Relaxed structures: CuZn3Te4

Biaxial strain was applied to CuZn3Te4 in the (110) plane. Positive strain is tensile. The atoms and the rest of the lattice relaxed, so that the only stress is the imposed one.

CuZn3Te4 (P-43m), relaxed in r2SCAN (our DFT code):
{"group": "P-43m", "cell": {"a": 6.04}, "sites": [["Cu", "1a", 0, 0, 0], ["Te", "4e", 0.2447, 0.2447, 0.2447], ["Zn", "3c", 0, 0.5, 0.5]]}

CuZn3Te4 (P-43m), relaxed in LDA (CP2K):
{"group": "P-43m", "cell": {"a": 5.958}, "sites": [["Cu", "1a", 0, 0, 0], ["Te", "4e", 0.2447, 0.2447, 0.2447], ["Zn", "3c", 0, 0.5, 0.5]]}

CuZn3Te4 (P-43m), -2% biaxial strain in the (110) plane, relaxed in r2SCAN (our DFT code):
{"group": "Cmm2", "cell": {"a": 8.371, "b": 8.699, "c": 5.919}, "sites": [["Cu", "2a", 0, 0, 0.9967], ["Te", "4d", 0.2453, 0, 0.2488], ["Te", "4e", 0, 0.2445, 0.7597], ["Zn", "2b", 0, 0.5, 0.9934], ["Zn", "4c", 0.25, 0.25, 0.4964]]}

CuZn3Te4 (P-43m), -2% biaxial strain in the (110) plane, relaxed in PBEsol (our DFT code):
{"group": "Cmm2", "cell": {"a": 8.298, "b": 8.636, "c": 5.867}, "sites": [["Cu", "2a", 0, 0, 0.0037], ["Te", "4d", 0.2446, 0, 0.7516], ["Te", "4e", 0, 0.2438, 0.2392], ["Zn", "2b", 0, 0.5, 0.0068], ["Zn", "4c", 0.25, 0.25, 0.5039]]}

CuZn3Te4 (P-43m), -2% biaxial strain in the (110) plane, relaxed in HSE06 (our DFT code):
{"group": "Cmm2", "cell": {"a": 8.415, "b": 8.759, "c": 5.95}, "sites": [["Cu", "2a", 0, 0, 0.0041], ["Te", "4d", 0.2454, 0, 0.7505], ["Te", "4e", 0, 0.2449, 0.2399], ["Zn", "2b", 0, 0.5, 0.0073], ["Zn", "4c", 0.25, 0.25, 0.504]]}

CuZn3Te4 (P-43m), -2% biaxial strain in the (110) plane, relaxed in LDA (CP2K):
{"group": "Cmm2", "cell": {"a": 8.259, "b": 8.593, "c": 5.84}, "sites": [["Cu", "2a", 0, 0, 0.9961], ["Te", "4d", 0.2452, 0, 0.249], ["Te", "4e", 0, 0.2445, 0.7601], ["Zn", "2b", 0, 0.5, 0.9933], ["Zn", "4c", 0.25, 0.25, 0.4962]]}

CuZn3Te4 (P-43m), -1% biaxial strain in the (110) plane, relaxed in r2SCAN (our DFT code):
{"group": "Cmm2", "cell": {"a": 8.456, "b": 8.621, "c": 5.979}, "sites": [["Cu", "2a", 0, 0, 0.0016], ["Te", "4d", 0.245, 0, 0.7533], ["Te", "4e", 0, 0.2446, 0.2425], ["Zn", "2b", 0, 0.5, 0.0032], ["Zn", "4c", 0.25, 0.25, 0.5017]]}

CuZn3Te4 (P-43m), -1% biaxial strain in the (110) plane, relaxed in PBEsol (our DFT code):
{"group": "Cmm2", "cell": {"a": 8.383, "b": 8.554, "c": 5.927}, "sites": [["Cu", "2a", 0, 0, 0.0018], ["Te", "4d", 0.2443, 0, 0.7538], ["Te", "4e", 0, 0.2439, 0.2416], ["Zn", "2b", 0, 0.5, 0.0035], ["Zn", "4c", 0.25, 0.25, 0.5019]]}

CuZn3Te4 (P-43m), -1% biaxial strain in the (110) plane, relaxed in HSE06 (our DFT code):
{"group": "Cmm2", "cell": {"a": 8.501, "b": 8.676, "c": 6.011}, "sites": [["Cu", "2a", 0, 0, 0.002], ["Te", "4d", 0.2452, 0, 0.7527], ["Te", "4e", 0, 0.245, 0.2424], ["Zn", "2b", 0, 0.5, 0.0037], ["Zn", "4c", 0.25, 0.25, 0.502]]}

CuZn3Te4 (P-43m), -1% biaxial strain in the (110) plane, relaxed in LDA (CP2K):
{"group": "Cmm2", "cell": {"a": 8.343, "b": 8.51, "c": 5.899}, "sites": [["Cu", "2a", 0, 0, 0.0019], ["Te", "4d", 0.2449, 0, 0.7532], ["Te", "4e", 0, 0.2446, 0.2423], ["Zn", "2b", 0, 0.5, 0.0034], ["Zn", "4c", 0.25, 0.25, 0.5018]]}

CuZn3Te4 (P-43m), +1% biaxial strain in the (110) plane, relaxed in r2SCAN (our DFT code):
{"group": "Cmm2", "cell": {"a": 8.456, "b": 8.627, "c": 6.1}, "sites": [["Cu", "2a", 0, 0, 0.9984], ["Te", "4d", 0.2448, 0, 0.247], ["Te", "4e", 0, 0.2445, 0.7572], ["Zn", "2b", 0, 0.5, 0.9966], ["Zn", "4c", 0.25, 0.25, 0.4984]]}

CuZn3Te4 (P-43m), +1% biaxial strain in the (110) plane, relaxed in PBEsol (our DFT code):
{"group": "Cmm2", "cell": {"a": 8.378, "b": 8.552, "c": 6.047}, "sites": [["Cu", "2a", 0, 0, 0.0018], ["Te", "4d", 0.2441, 0, 0.7537], ["Te", "4e", 0, 0.2437, 0.2419], ["Zn", "2b", 0, 0.5, 0.0036], ["Zn", "4c", 0.25, 0.25, 0.5018]]}

CuZn3Te4 (P-43m), +1% biaxial strain in the (110) plane, relaxed in HSE06 (our DFT code):
{"group": "Cmm2", "cell": {"a": 8.494, "b": 8.673, "c": 6.133}, "sites": [["Cu", "2a", 0, 0, 0.9981], ["Te", "4d", 0.2451, 0, 0.2476], ["Te", "4e", 0, 0.2449, 0.7571], ["Zn", "2b", 0, 0.5, 0.996], ["Zn", "4c", 0.25, 0.25, 0.4982]]}

CuZn3Te4 (P-43m), +1% biaxial strain in the (110) plane, relaxed in LDA (CP2K):
{"group": "Cmm2", "cell": {"a": 8.337, "b": 8.512, "c": 6.019}, "sites": [["Cu", "2a", 0, 0, 0.9981], ["Te", "4d", 0.2448, 0, 0.2471], ["Te", "4e", 0, 0.2444, 0.7575], ["Zn", "2b", 0, 0.5, 0.9964], ["Zn", "4c", 0.25, 0.25, 0.4982]]}

CuZn3Te4 (P-43m), +2% biaxial strain in the (110) plane, relaxed in r2SCAN (our DFT code):
{"group": "Cmm2", "cell": {"a": 8.369, "b": 8.712, "c": 6.161}, "sites": [["Cu", "2a", 0, 0, 0.0031], ["Te", "4d", 0.245, 0, 0.7508], ["Te", "4e", 0, 0.2444, 0.241], ["Zn", "2b", 0, 0.5, 0.007], ["Zn", "4c", 0.25, 0.25, 0.5031]]}

CuZn3Te4 (P-43m), +2% biaxial strain in the (110) plane, relaxed in PBEsol (our DFT code):
{"group": "Cmm2", "cell": {"a": 8.285, "b": 8.637, "c": 6.107}, "sites": [["Cu", "2a", 0, 0, 0.0034], ["Te", "4d", 0.2442, 0, 0.7513], ["Te", "4e", 0, 0.2435, 0.2398], ["Zn", "2b", 0, 0.5, 0.0073], ["Zn", "4c", 0.25, 0.25, 0.5035]]}

CuZn3Te4 (P-43m), +2% biaxial strain in the (110) plane, relaxed in HSE06 (our DFT code):
{"group": "Cmm2", "cell": {"a": 8.375, "b": 8.759, "c": 6.193}, "sites": [["Cu", "2a", 0, 0, 0.0037], ["Te", "4d", 0.2453, 0, 0.7494], ["Te", "4e", 0, 0.2447, 0.2405], ["Zn", "2b", 0, 0.5, 0.0093], ["Zn", "4c", 0.25, 0.25, 0.5035]]}

CuZn3Te4 (P-43m), +2% biaxial strain in the (110) plane, relaxed in LDA (CP2K):
{"group": "Cmm2", "cell": {"a": 8.247, "b": 8.596, "c": 6.078}, "sites": [["Cu", "2a", 0, 0, 0.0038], ["Te", "4d", 0.2448, 0, 0.7507], ["Te", "4e", 0, 0.2442, 0.2406], ["Zn", "2b", 0, 0.5, 0.0068], ["Zn", "4c", 0.25, 0.25, 0.5034]]}

CuZn3Te4 (P-43m), +2% biaxial strain in the (110) plane, other dimensions held, relaxed in r2SCAN (our DFT code):
{"group": "Cmm2", "cell": {"a": 8.542, "b": 8.712, "c": 6.161}, "sites": [["Cu", "2a", 0, 0, 0.9985], ["Te", "4d", 0.2448, 0, 0.2469], ["Te", "4e", 0, 0.2446, 0.757], ["Zn", "2b", 0, 0.5, 0.9967], ["Zn", "4c", 0.25, 0.25, 0.4985]]}

CuZn3Te4 (P-43m), +2% biaxial strain in the (110) plane, other dimensions held, relaxed in PBEsol (our DFT code):
{"group": "Cmm2", "cell": {"a": 8.467, "b": 8.637, "c": 6.107}, "sites": [["Cu", "2a", 0, 0, 0.0017], ["Te", "4d", 0.2439, 0, 0.7539], ["Te", "4e", 0, 0.2437, 0.242], ["Zn", "2b", 0, 0.5, 0.0033], ["Zn", "4c", 0.25, 0.25, 0.5016]]}

CuZn3Te4 (P-43m), +2% biaxial strain in the (110) plane, other dimensions held, relaxed in HSE06 (our DFT code):
{"group": "Cmm2", "cell": {"a": 8.587, "b": 8.759, "c": 6.193}, "sites": [["Cu", "2a", 0, 0, 0.9982], ["Te", "4d", 0.2452, 0, 0.2475], ["Te", "4e", 0, 0.2451, 0.7568], ["Zn", "2b", 0, 0.5, 0.9963], ["Zn", "4c", 0.25, 0.25, 0.4984]]}

CuZn3Te4 (P-43m), +2% biaxial strain in the (110) plane, other dimensions held, relaxed in LDA (CP2K):
{"group": "Cmm2", "cell": {"a": 8.427, "b": 8.596, "c": 6.078}, "sites": [["Cu", "2a", 0, 0, 0.9982], ["Te", "4d", 0.2447, 0, 0.2468], ["Te", "4e", 0, 0.2444, 0.7573], ["Zn", "2b", 0, 0.5, 0.9967], ["Zn", "4c", 0.25, 0.25, 0.4984]]}
